Relaxed structures from a DFT study of the aqueous cleavage of the Ge-Ge bond of GeF3-GeH3 (a cluster model of germanium) by OH⁻; 3 further explicit waters

They can include metastable forms and fragments. Learned potentials proposed many of the starting structures.

The reactants' complex (3 F, 2 Ge, 10 H and 4 O atoms, charge -1, singlet), relaxed in B3LYP-D4 in a continuum of water:
19
pbc="F F F"
F -0.421 -0.204 3.691
Ge -0.104 0.005 1.961
F -1.312 1.255 1.595
F -0.974 -1.42 1.346
Ge 2.232 0.399 1.28
O -0.249 0.058 -2.088
O -0.414 2.446 -1.024
O -2.571 -0.703 -1.115
O 0.82 -2.101 -1.052
H 2.146 0.764 -0.197
H 2.65 1.547 2.2
H 2.913 -0.933 1.587
H -0.257 0.054 -3.056
H -0.337 1.534 -1.461
H -0.804 2.26 -0.156
H -1.692 -0.407 -1.525
H -2.315 -1.031 -0.24
H 0.425 -1.268 -1.476
H 0.265 -2.253 -0.272

The products' complex (3 F, 2 Ge, 10 H and 4 O atoms, charge -1, singlet), relaxed in B3LYP-D4 in a continuum of water:
19
pbc="F F F"
F -3.631 0.501 -1.119
Ge -1.95 0.11 -0.667
F -2.548 -1.438 0.089
F -1.422 1.695 -1.451
Ge 2.241 1.525 -0.086
O 0.397 -1.117 2.136
O 0.926 -2.394 -0.323
O -1.367 0.653 0.945
O -0.958 -0.851 -1.817
H 3.334 2.465 -0.627
H 1.589 0.773 -1.256
H 2.874 0.52 0.891
H -0.114 -1.683 2.734
H -0.259 -0.479 1.77
H 0.784 -1.995 0.563
H 1.179 2.361 0.65
H -0.918 1.511 0.866
H -0.461 -0.254 -2.4
H 0.301 -1.904 -0.896

An intermediate (3 F, 2 Ge, 10 H and 4 O atoms, charge -1, singlet), relaxed in B3LYP-D4 in a continuum of water:
19
pbc="F F F"
F -0.787 2.183 -0.097
Ge 0.454 0.889 0.46
F -0.9 0.083 1.364
F 1.521 -0.643 0.944
Ge 1.894 2.503 1.581
O 0.536 0.324 -1.266
O 0.471 -3.045 0.094
O -2.164 -1.974 -0.068
O -1.771 -0.577 -2.444
H 3.035 1.777 2.308
H 1.027 3.292 2.574
H 2.449 3.443 0.499
H 1.135 -0.437 -1.33
H 0.903 -2.226 0.415
H -0.469 -2.778 -0.005
H -2.132 -1.533 -0.949
H -1.866 -1.271 0.541
H -2.385 0.164 -2.558
H -0.952 -0.175 -2.063
